Relaxed structures: BiAl0.75Sc0.25O3/CaGeO3 on LaAlO3(001)

Each layer is strained to the substrate's lattice, and an alloy is one ordered cell. In a superlattice, the layers' middles were held while the interfaces relaxed.

Bulk CaGeO3, strained in its (001) plane, started from a⁻a⁻c⁺ tilts (CaGeO3), relaxed in r2SCAN:
{"group": "Pnma", "cell": {"a": 5.363, "b": 7.354, "c": 5.363}, "sites": [["Ca", "4c", 0.0345, 0.75, 0.4938], ["Ge", "4a", 0, 0, 0], ["O", "4c", 0.014, 0.25, 0.0714], ["O", "8d", 0.2185, 0.0369, 0.7172]]}

Bulk CaGeO3, strained in its (001) plane, started from a⁻a⁻c⁻ tilts (CaGeO3), relaxed in r2SCAN:
{"group": "C2/c", "cell": {"a": 9.087, "b": 5.363, "c": 5.363, "beta": 126.16}, "sites": [["Ca", "4e", 0, 0.2571, 0.75], ["Ge", "4d", 0.25, 0.25, 0.5], ["O", "4e", 0, 0.1765, 0.25], ["O", "8f", 0.2106, 0.4999, 0.2105]]}

A superlattice of the two layers (8 Al, 11 Bi, 13 Ca, 13 Ge, 72 O and 3 Sc atoms), relaxed in r2SCAN:
120
Lattice="5.363 0 0 0 5.363 0 0.0017 0.0346 45.3466" pbc="T T T"
O 3.835 1.188 0.302
O 4.181 3.86 0.302
O 2.325 2.729 1.842
O 0.38 0.099 1.898
Bi 5.327 2.438 1.942
Bi 2.721 5.221 1.853
O 3.856 1.049 3.561
O 4.369 3.825 3.665
Al 5.357 0.006 3.905
Sc 2.686 2.693 3.914
O 0.997 1.551 4.148
O 1.515 4.344 4.225
Bi 2.617 0.163 5.927
Bi 0.009 2.915 5.852
O 4.962 5.282 5.89
O 3.068 2.641 5.96
O 1.162 1.514 7.502
O 1.527 4.221 7.508
Al 0.001 0.013 7.799
Al 2.682 2.694 7.799
O 3.837 1.167 8.09
O 4.203 3.875 8.096
O 2.293 2.749 9.64
O 0.404 0.11 9.71
Bi 5.352 2.476 9.738
Bi 2.741 5.224 9.676
O 3.842 1.042 11.369
O 4.377 3.832 11.443
Al 0.001 0.019 11.699
Sc 2.682 2.7 11.699
O 0.988 1.569 11.954
O 1.523 4.359 12.028
Bi 2.624 0.177 13.721
Bi 0.012 2.925 13.659
O 4.96 5.29 13.688
O 3.072 2.652 13.757
O 1.161 1.529 15.299
O 1.526 4.232 15.296
Al 0.001 0.022 15.588
Al 2.687 2.714 15.591
O 3.84 1.179 15.881
O 4.206 3.889 15.882
O 2.304 2.754 17.421
O 0.404 0.126 17.49
Bi 0.005 2.485 17.513
Bi 2.751 5.259 17.479
O 3.851 1.058 19.155
O 4.375 3.856 19.238
Al 0.019 0.041 19.456
Sc 2.686 2.726 19.472
O 1.011 1.572 19.699
O 1.495 4.344 19.818
Bi 0.075 2.975 21.316
Ca 2.623 0.222 21.423
O 3.033 2.618 21.517
O 4.956 5.321 21.468
O 1.169 1.522 23.029
O 1.503 4.21 23.004
Ge 5.326 0.049 23.297
Ge 2.713 2.705 23.328
O 3.845 1.204 23.63
O 4.184 3.895 23.621
O 0.392 0.104 25.136
O 2.284 2.794 25.142
Ca 5.334 2.53 25.153
Ca 2.705 5.208 25.159
O 3.846 1.206 26.705
O 4.196 3.886 26.706
Ge 5.363 0.032 26.971
Ge 2.681 2.713 26.978
O 1.167 1.542 27.245
O 1.516 4.223 27.247
Ca 2.651 0.218 28.811
O 3.067 2.64 28.808
Ca 0.033 2.9 28.811
O 4.98 5.322 28.805
O 1.167 1.544 30.368
O 1.518 4.226 30.368
Ge 0.002 0.035 30.639
Ge 2.683 2.716 30.639
O 3.848 1.207 30.911
O 4.2 3.888 30.911
O 0.385 0.11 32.478
Ca 5.332 2.531 32.478
O 2.3 2.791 32.478
Ca 2.716 5.213 32.478
O 3.848 1.207 34.045
O 4.2 3.888 34.045
Ge 0.002 0.035 34.316
Ge 2.683 2.716 34.316
O 1.167 1.544 34.587
O 1.518 4.226 34.587
Ca 2.65 0.22 36.155
O 3.066 2.641 36.155
Ca 0.035 2.901 36.155
O 4.982 5.322 36.155
O 1.166 1.543 37.722
O 1.52 4.226 37.721
Ge 0.003 0.032 37.997
Ge 2.684 2.715 37.992
O 3.848 1.204 38.263
O 4.203 3.885 38.262
O 0.385 0.107 39.84
Ca 5.334 2.526 39.829
O 2.3 2.791 39.824
Ca 2.716 5.211 39.829
O 3.847 1.206 41.394
O 4.202 3.88 41.393
Ge 5.362 0.034 41.69
Ge 2.69 2.715 41.658
O 1.179 1.547 41.941
O 1.532 4.218 41.943
Ca 2.675 0.218 43.477
O 3.089 2.635 43.505
Ca 0.043 2.907 43.488
O 5.011 5.324 43.502
O 1.167 1.587 45.106
O 1.568 4.262 45.114
Ge 2.649 2.736 45.308
Al 0.052 5.394 45.318
